Relaxed surfaces of NaCuSe (P63/mmc)

Miller indices refer to the conventional cell with roughly a = 4.1 Å, c = 7.6 Å. A slab's termination, or an adsorbate's site, needn't be the most stable one. Unless it was free, the lattice is the bulk crystal's, which may come from another functional.

A (11-24) slab with CO added as an adsorbate (1 C, 10 Cu, 10 Na, 1 O and 10 Se atoms), relaxed in r2SCAN with the first 18 atoms held:
32
Lattice="7.0991 0 0 0 11.5992 0 0 0 20.6196" pbc="T T F"
Se 5.903 0.009 5.921
Se 1.196 5.809 5.921
Na 7.014 2.634 6.174
Na 0.085 8.433 6.174
Cu 6.197 5.318 6.488
Cu 0.902 11.118 6.488
Cu 2.135 4.344 7.476
Cu 4.964 10.144 7.476
Na 3.607 1.329 7.608
Se 4.54 4.257 7.582
Na 3.492 7.128 7.608
Se 2.56 10.057 7.582
Na 0 0.006 9.06
Se 1.111 2.906 9.06
Cu 5.831 2.906 9.06
Na 0 5.806 9.06
Cu 1.268 8.706 9.06
Se 5.988 8.706 9.06
Na 3.647 4.455 10.451
Se 2.47 7.283 10.528
Na 3.5 10.252 10.491
Cu 2.11 1.44 10.65
Se 4.532 1.554 10.553
Cu 4.843 7.277 10.56
Cu 6.173 0.42 11.608
Na 6.887 3.105 11.942
Na 0.134 8.735 11.874
Cu 1.288 5.816 11.982
Se 6.046 5.853 11.977
Se 1.175 11.475 12.12
C 2.201 4.876 13.221
O 2.696 4.438 14.15

A (11-24) slab (10 Cu, 10 Na and 10 Se atoms), relaxed in r2SCAN with the first 18 atoms held:
30
Lattice="7.0991 0 0 0 11.5992 0 0 0 20.6196" pbc="T T F"
Se 5.903 0.009 5.921
Se 1.196 5.809 5.921
Na 7.014 2.634 6.174
Na 0.085 8.433 6.174
Cu 6.197 5.318 6.488
Cu 0.902 11.118 6.488
Cu 2.135 4.344 7.476
Cu 4.964 10.144 7.476
Na 3.607 1.329 7.608
Se 4.54 4.257 7.582
Na 3.492 7.128 7.608
Se 2.56 10.057 7.582
Na 0 0.006 9.06
Se 1.111 2.906 9.06
Cu 5.831 2.906 9.06
Na 0 5.806 9.06
Cu 1.268 8.706 9.06
Se 5.988 8.706 9.06
Se 4.535 1.55 10.53
Na 3.608 4.484 10.516
Se 2.555 7.358 10.544
Na 3.489 10.282 10.516
Cu 4.963 7.261 10.638
Cu 2.123 1.47 10.654
Cu 6.193 0.498 11.631
Cu 0.898 6.292 11.635
Na 7.007 3.177 11.948
Na 0.072 8.974 11.943
Se 1.189 0.007 12.213
Se 5.896 5.799 12.199
